Relaxed structures from a DFT study of these cases:
- PH3 adsorbed on Si(100)-(2×1), with one Cl on each dimer atom
- the reaction Cl* + PH3 → PH2* + HCl on Si(100)-(2×1), with one Cl on each dimer atom
- the reaction PH3 → PH2* + H* (opening one of the surface's Si-Si bonds) on Si(100)-(2×1), with one Cl on each dimer atom

They can include metastable forms and reference structures, such as a clean host or a free molecule. Learned potentials proposed many of the starting structures, and made any amorphous part.

A slab (Cl8H19PSi56), relaxed in r2SCAN+rVV10 with the first 32 atoms held:
84
Lattice="10.8715 0 0 0 10.8715 0 0 0 27.5" pbc="T T F"
H 0.805 0.805 6.004
H 6.24 0.804 6
H 1.913 1.913 6.004
H 7.35 1.914 6
H 3.523 3.523 6.004
H 8.958 3.522 6
H 4.63 4.63 6.004
H 10.068 4.632 6
H 0.804 6.24 6
H 6.241 6.241 6.004
H 7.348 7.348 6.004
H 1.914 7.35 6
H 3.522 8.958 6
H 8.959 8.959 6.004
H 4.632 10.068 6
H 10.066 10.066 6.004
Si 0 0 6.927
Si 5.436 0 6.927
Si 2.718 2.718 6.927
Si 8.154 2.718 6.927
Si 0 5.436 6.927
Si 5.436 5.436 6.927
Si 2.718 8.154 6.927
Si 8.154 8.154 6.927
Si 4.077 1.359 8.286
Si 9.513 1.359 8.286
Si 1.359 4.077 8.286
Si 6.795 4.077 8.286
Si 4.077 6.795 8.286
Si 9.513 6.795 8.286
Si 1.359 9.513 8.286
Si 6.795 9.513 8.286
Si 8.133 0.021 9.644
Si 5.458 2.696 9.642
Si 10.85 2.74 9.644
Si 8.175 5.415 9.643
Si 2.697 5.457 9.643
Si 0.021 8.132 9.643
Si 5.415 8.175 9.643
Si 2.739 10.85 9.643
Si 1.358 1.358 10.924
Si 4.077 4.077 10.924
Si 6.796 6.795 10.924
Si 9.512 9.513 10.925
Si 6.795 1.359 11.078
Si 9.513 4.076 11.077
Si 1.359 6.795 11.078
Si 4.078 9.512 11.077
Si -0.001 0 12.249
Si 2.717 2.718 12.245
Si 5.438 5.435 12.248
Si 8.154 8.153 12.25
Si 5.437 -0.001 12.474
Si 8.154 2.717 12.476
Si 0 5.436 12.476
Si 2.718 8.152 12.475
Si 9.577 1.293 13.73
Si 4.013 1.424 13.724
Si 1.424 4.012 13.728
Si 6.731 4.142 13.729
Si 4.143 6.73 13.729
Si 9.447 6.858 13.731
Si 6.86 9.448 13.731
Si 1.294 9.577 13.728
Si 2.217 0.503 14.94
Si 0.504 2.214 14.942
Si 4.934 3.218 14.942
Si 3.223 4.93 14.94
Si 7.649 5.94 14.945
Si 5.938 7.652 14.946
Si 10.368 8.658 14.941
Si 8.655 10.37 14.947
Cl 2.722 0.011 16.875
Cl 0.01 2.703 16.88
Cl 5.426 2.722 16.878
Cl 2.725 5.416 16.879
Cl 8.144 5.446 16.882
Cl 0.001 8.17 16.878
Cl 5.435 8.152 16.879
Cl 8.163 10.858 16.886
H 2.599 7.79 18.733
P 2.872 8.753 19.738
H 1.542 9.247 19.729
H 2.61 7.844 20.797

A slab (Cl8H19PSi56), relaxed in r2SCAN+rVV10 with the first 32 atoms held:
84
Lattice="10.8715 0 0 0 10.8715 0 0 0 27.5" pbc="T T F"
H 0.805 0.805 6.004
H 6.24 0.804 6
H 1.913 1.913 6.004
H 7.35 1.914 6
H 3.523 3.523 6.004
H 8.958 3.522 6
H 4.63 4.63 6.004
H 10.068 4.632 6
H 0.804 6.24 6
H 6.241 6.241 6.004
H 7.348 7.348 6.004
H 1.914 7.35 6
H 3.522 8.958 6
H 8.959 8.959 6.004
H 4.632 10.068 6
H 10.066 10.066 6.004
Si 0 0 6.927
Si 5.436 0 6.927
Si 2.718 2.718 6.927
Si 8.154 2.718 6.927
Si 0 5.436 6.927
Si 5.436 5.436 6.927
Si 2.718 8.154 6.927
Si 8.154 8.154 6.927
Si 4.077 1.359 8.286
Si 9.513 1.359 8.286
Si 1.359 4.077 8.286
Si 6.795 4.077 8.286
Si 4.077 6.795 8.286
Si 9.513 6.795 8.286
Si 1.359 9.513 8.286
Si 6.795 9.513 8.286
Si 8.132 0.022 9.643
Si 5.458 2.696 9.643
Si 10.85 2.74 9.643
Si 8.176 5.414 9.642
Si 2.696 5.458 9.642
Si 0.022 8.133 9.643
Si 5.414 8.176 9.642
Si 2.74 10.85 9.643
Si 1.359 1.359 10.922
Si 4.077 4.077 10.921
Si 6.795 6.795 10.921
Si 9.513 9.513 10.922
Si 6.795 1.359 11.077
Si 9.513 4.077 11.077
Si 1.359 6.795 11.077
Si 4.077 9.513 11.077
Si 0 0 12.244
Si 2.718 2.717 12.243
Si 5.436 5.436 12.241
Si 8.153 8.154 12.243
Si 5.436 0.001 12.474
Si 8.154 2.718 12.474
Si 0 5.436 12.473
Si 2.717 8.155 12.473
Si 9.578 1.293 13.726
Si 4.011 1.425 13.725
Si 1.425 4.012 13.722
Si 6.728 4.142 13.722
Si 4.143 6.73 13.721
Si 9.448 6.861 13.723
Si 6.861 9.448 13.724
Si 1.293 9.578 13.725
Si 2.214 0.503 14.938
Si 0.505 2.216 14.936
Si 4.931 3.223 14.936
Si 3.222 4.933 14.933
Si 7.648 5.941 14.932
Si 5.938 7.651 14.935
Si 10.37 8.655 14.94
Si 8.659 10.366 14.938
Cl 2.708 0.007 16.873
Cl 0.013 2.721 16.872
Cl 5.428 2.727 16.872
Cl 2.723 5.44 16.866
Cl 8.139 5.442 16.87
Cl 5.44 8.146 16.87
Cl 10.87 8.144 16.869
Cl 8.161 10.866 16.872
H 10.31 5.142 18.971
P 0.554 5.571 19.736
H 1.136 4.277 19.752
H 10.756 5.372 20.972

A slab (Cl8H19PSi56), relaxed in r2SCAN+rVV10 with the first 32 atoms held:
84
Lattice="10.8715 0 0 0 10.8715 0 0 0 27.5" pbc="T T F"
H 0.805 0.805 6.004
H 6.24 0.804 6
H 1.913 1.913 6.004
H 7.35 1.914 6
H 3.523 3.523 6.004
H 8.958 3.522 6
H 4.63 4.63 6.004
H 10.068 4.632 6
H 0.804 6.24 6
H 6.241 6.241 6.004
H 7.348 7.348 6.004
H 1.914 7.35 6
H 3.522 8.958 6
H 8.959 8.959 6.004
H 4.632 10.068 6
H 10.066 10.066 6.004
Si 0 0 6.927
Si 5.436 0 6.927
Si 2.718 2.718 6.927
Si 8.154 2.718 6.927
Si 0 5.436 6.927
Si 5.436 5.436 6.927
Si 2.718 8.154 6.927
Si 8.154 8.154 6.927
Si 4.077 1.359 8.286
Si 9.513 1.359 8.286
Si 1.359 4.077 8.286
Si 6.795 4.077 8.286
Si 4.077 6.795 8.286
Si 9.513 6.795 8.286
Si 1.359 9.513 8.286
Si 6.795 9.513 8.286
Si 8.132 0.022 9.643
Si 5.458 2.696 9.643
Si 10.85 2.74 9.643
Si 8.176 5.414 9.643
Si 2.696 5.458 9.643
Si 0.022 8.132 9.643
Si 5.414 8.176 9.643
Si 2.74 10.85 9.643
Si 1.359 1.359 10.922
Si 4.077 4.077 10.922
Si 6.795 6.795 10.922
Si 9.513 9.513 10.923
Si 6.795 1.359 11.077
Si 9.513 4.077 11.077
Si 1.359 6.795 11.077
Si 4.077 9.513 11.077
Si 0 0.001 12.244
Si 2.718 2.718 12.244
Si 5.436 5.436 12.243
Si 8.154 8.154 12.245
Si 5.436 0 12.474
Si 8.154 2.718 12.474
Si 0 5.436 12.474
Si 2.718 8.154 12.473
Si 9.578 1.294 13.725
Si 4.011 1.424 13.725
Si 1.425 4.012 13.725
Si 6.729 4.142 13.724
Si 4.142 6.729 13.723
Si 9.448 6.861 13.725
Si 6.86 9.448 13.725
Si 1.293 9.578 13.724
Si 2.215 0.503 14.938
Si 0.505 2.214 14.937
Si 4.933 3.221 14.938
Si 3.223 4.932 14.936
Si 7.648 5.941 14.935
Si 5.938 7.651 14.937
Si 10.369 8.657 14.938
Si 8.658 10.368 14.939
Cl 2.71 0.006 16.874
Cl 0.012 2.714 16.874
Cl 5.429 2.725 16.873
Cl 2.731 5.437 16.871
Cl 8.138 5.442 16.874
Cl 5.441 8.146 16.872
Cl 0.001 8.157 16.87
Cl 8.162 10.866 16.873
H 10.596 5.318 18.58
P 0.527 5.654 19.7
H 0.942 4.312 19.897
H 10.316 5.533 20.61

A slab (Cl8H19PSi56), relaxed in r2SCAN+rVV10 with the first 32 atoms held:
84
Lattice="10.8715 0 0 0 10.8715 0 0 0 27.5" pbc="T T F"
H 0.805 0.805 6.004
H 6.24 0.804 6
H 1.913 1.913 6.004
H 7.35 1.914 6
H 3.523 3.523 6.004
H 8.958 3.522 6
H 4.63 4.63 6.004
H 10.068 4.632 6
H 0.804 6.24 6
H 6.241 6.241 6.004
H 7.348 7.348 6.004
H 1.914 7.35 6
H 3.522 8.958 6
H 8.959 8.959 6.004
H 4.632 10.068 6
H 10.066 10.066 6.004
Si 0 0 6.927
Si 5.436 0 6.927
Si 2.718 2.718 6.927
Si 8.154 2.718 6.927
Si 0 5.436 6.927
Si 5.436 5.436 6.927
Si 2.718 8.154 6.927
Si 8.154 8.154 6.927
Si 4.077 1.359 8.286
Si 9.513 1.359 8.286
Si 1.359 4.077 8.286
Si 6.795 4.077 8.286
Si 4.077 6.795 8.286
Si 9.513 6.795 8.286
Si 1.359 9.513 8.286
Si 6.795 9.513 8.286
Si 8.132 0.022 9.643
Si 5.458 2.696 9.643
Si 10.85 2.74 9.643
Si 8.176 5.414 9.643
Si 2.696 5.458 9.643
Si 0.022 8.132 9.643
Si 5.414 8.176 9.643
Si 2.74 10.85 9.643
Si 1.359 1.359 10.922
Si 4.077 4.077 10.922
Si 6.795 6.795 10.922
Si 9.512 9.513 10.922
Si 6.795 1.359 11.077
Si 9.512 4.077 11.077
Si 1.359 6.795 11.077
Si 4.077 9.513 11.077
Si 0 0.001 12.243
Si 2.718 2.718 12.244
Si 5.436 5.436 12.244
Si 8.154 8.154 12.245
Si 5.436 0 12.474
Si 8.154 2.718 12.475
Si 0 5.436 12.474
Si 2.717 8.154 12.473
Si 9.578 1.293 13.725
Si 4.011 1.425 13.725
Si 1.424 4.011 13.724
Si 6.729 4.142 13.726
Si 4.141 6.729 13.722
Si 9.448 6.861 13.726
Si 6.861 9.448 13.725
Si 1.292 9.578 13.723
Si 2.213 0.503 14.935
Si 0.504 2.214 14.937
Si 4.931 3.222 14.938
Si 3.22 4.933 14.936
Si 7.65 5.94 14.938
Si 5.939 7.649 14.934
Si 10.371 8.656 14.942
Si 8.659 10.366 14.939
Cl 2.708 0.001 16.871
Cl 0.009 2.712 16.873
Cl 5.426 2.727 16.874
Cl 2.72 5.44 16.868
Cl 8.146 5.447 16.874
Cl 5.439 8.145 16.872
Cl 0.013 8.163 16.87
Cl 8.158 10.865 16.873
H 3.646 9.098 19.381
H 3.929 7.074 19.625
P 2.837 7.978 19.703
H 2.997 8.169 21.101

A slab (Cl8H19PSi56), relaxed in r2SCAN+rVV10 with the first 32 atoms held:
84
Lattice="10.8715 0 0 0 10.8715 0 0 0 27.5" pbc="T T F"
H 0.805 0.805 6.004
H 6.24 0.804 6
H 1.913 1.913 6.004
H 7.35 1.914 6
H 3.523 3.523 6.004
H 8.958 3.522 6
H 4.63 4.63 6.004
H 10.068 4.632 6
H 0.804 6.24 6
H 6.241 6.241 6.004
H 7.348 7.348 6.004
H 1.914 7.35 6
H 3.522 8.958 6
H 8.959 8.959 6.004
H 4.632 10.068 6
H 10.066 10.066 6.004
Si 0 0 6.927
Si 5.436 0 6.927
Si 2.718 2.718 6.927
Si 8.154 2.718 6.927
Si 0 5.436 6.927
Si 5.436 5.436 6.927
Si 2.718 8.154 6.927
Si 8.154 8.154 6.927
Si 4.077 1.359 8.286
Si 9.513 1.359 8.286
Si 1.359 4.077 8.286
Si 6.795 4.077 8.286
Si 4.077 6.795 8.286
Si 9.513 6.795 8.286
Si 1.359 9.513 8.286
Si 6.795 9.513 8.286
Si 8.132 0.022 9.643
Si 5.458 2.696 9.643
Si 10.85 2.74 9.643
Si 8.176 5.414 9.643
Si 2.696 5.458 9.643
Si 0.022 8.132 9.643
Si 5.414 8.176 9.643
Si 2.74 10.85 9.643
Si 1.359 1.359 10.922
Si 4.077 4.077 10.922
Si 6.795 6.795 10.922
Si 9.513 9.513 10.923
Si 6.795 1.359 11.077
Si 9.513 4.077 11.077
Si 1.359 6.795 11.077
Si 4.077 9.513 11.077
Si 0 0 12.244
Si 2.719 2.718 12.244
Si 5.436 5.436 12.243
Si 8.154 8.154 12.245
Si 5.436 0 12.473
Si 8.154 2.718 12.474
Si 0 5.436 12.474
Si 2.718 8.154 12.473
Si 9.578 1.293 13.725
Si 4.012 1.424 13.724
Si 1.425 4.011 13.725
Si 6.729 4.142 13.724
Si 4.143 6.73 13.723
Si 9.448 6.861 13.726
Si 6.86 9.448 13.725
Si 1.293 9.578 13.724
Si 2.216 0.502 14.937
Si 0.505 2.213 14.936
Si 4.933 3.221 14.937
Si 3.223 4.932 14.935
Si 7.648 5.941 14.935
Si 5.938 7.651 14.938
Si 10.369 8.658 14.939
Si 8.658 10.368 14.939
Cl 2.71 0.005 16.872
Cl 0.014 2.712 16.873
Cl 5.427 2.726 16.873
Cl 2.732 5.437 16.871
Cl 8.14 5.441 16.873
Cl 5.443 8.146 16.873
Cl 10.869 8.157 16.872
Cl 8.163 10.865 16.874
H 10.618 5.333 18.56
P 0.523 5.612 19.713
H 1.064 4.301 19.755
H 10.335 5.285 20.599

A slab (Cl7H18PSi56), relaxed in r2SCAN+rVV10 with the first 32 atoms held:
82
Lattice="10.8715 0 0 0 10.8715 0 0 0 27.5" pbc="T T F"
H 0.805 0.805 6.004
H 6.24 0.804 6
H 1.913 1.913 6.004
H 7.35 1.914 6
H 3.523 3.523 6.004
H 8.958 3.522 6
H 4.63 4.63 6.004
H 10.068 4.632 6
H 0.804 6.24 6
H 6.241 6.241 6.004
H 1.914 7.35 6
H 7.348 7.348 6.004
H 3.522 8.958 6
H 8.959 8.959 6.004
H 4.632 10.068 6
H 10.066 10.066 6.004
Si 0 0 6.927
Si 5.436 0 6.927
Si 2.718 2.718 6.927
Si 8.154 2.718 6.927
Si 0 5.436 6.927
Si 5.436 5.436 6.927
Si 2.718 8.154 6.927
Si 8.154 8.154 6.927
Si 4.077 1.359 8.286
Si 9.513 1.359 8.286
Si 1.359 4.077 8.286
Si 6.795 4.077 8.286
Si 4.077 6.795 8.286
Si 9.513 6.795 8.286
Si 1.359 9.513 8.286
Si 6.795 9.513 8.286
Si 8.131 0.023 9.642
Si 5.458 2.696 9.644
Si 10.848 2.74 9.643
Si 8.175 5.414 9.642
Si 2.698 5.455 9.642
Si 0.022 8.132 9.642
Si 5.414 8.177 9.644
Si 2.739 10.85 9.642
Si 1.36 1.36 10.921
Si 4.078 4.076 10.925
Si 6.795 6.794 10.922
Si 9.512 9.513 10.92
Si 6.795 1.358 11.079
Si 9.507 4.075 11.078
Si 1.36 6.793 11.074
Si 4.079 9.518 11.078
Si -0.001 0.001 12.241
Si 2.72 2.713 12.245
Si 5.441 5.433 12.245
Si 8.153 8.155 12.242
Si 5.435 0.007 12.482
Si 8.147 2.719 12.482
Si 0 5.431 12.467
Si 2.722 8.153 12.466
Si 9.578 1.292 13.727
Si 4.021 1.444 13.738
Si 1.423 4.008 13.718
Si 6.709 4.131 13.74
Si 4.145 6.731 13.717
Si 9.45 6.857 13.716
Si 6.861 9.447 13.727
Si 1.295 9.574 13.714
Si 2.221 0.497 14.921
Si 0.51 2.209 14.935
Si 3.219 4.934 14.92
Si 7.654 5.933 14.923
Si 5.943 7.645 14.934
Si 10.375 8.649 14.929
Si 8.667 10.358 14.935
Si 4.924 3.227 15
Cl 2.674 5.479 16.837
Cl 0.031 2.694 16.881
Cl 8.171 5.434 16.861
Cl 5.456 8.125 16.879
Cl 10.866 8.159 16.868
Cl 2.722 10.849 16.857
Cl 8.199 10.83 16.883
P 5.464 2.675 17.129
H 4.099 2.595 17.518
H 5.581 4.037 17.519
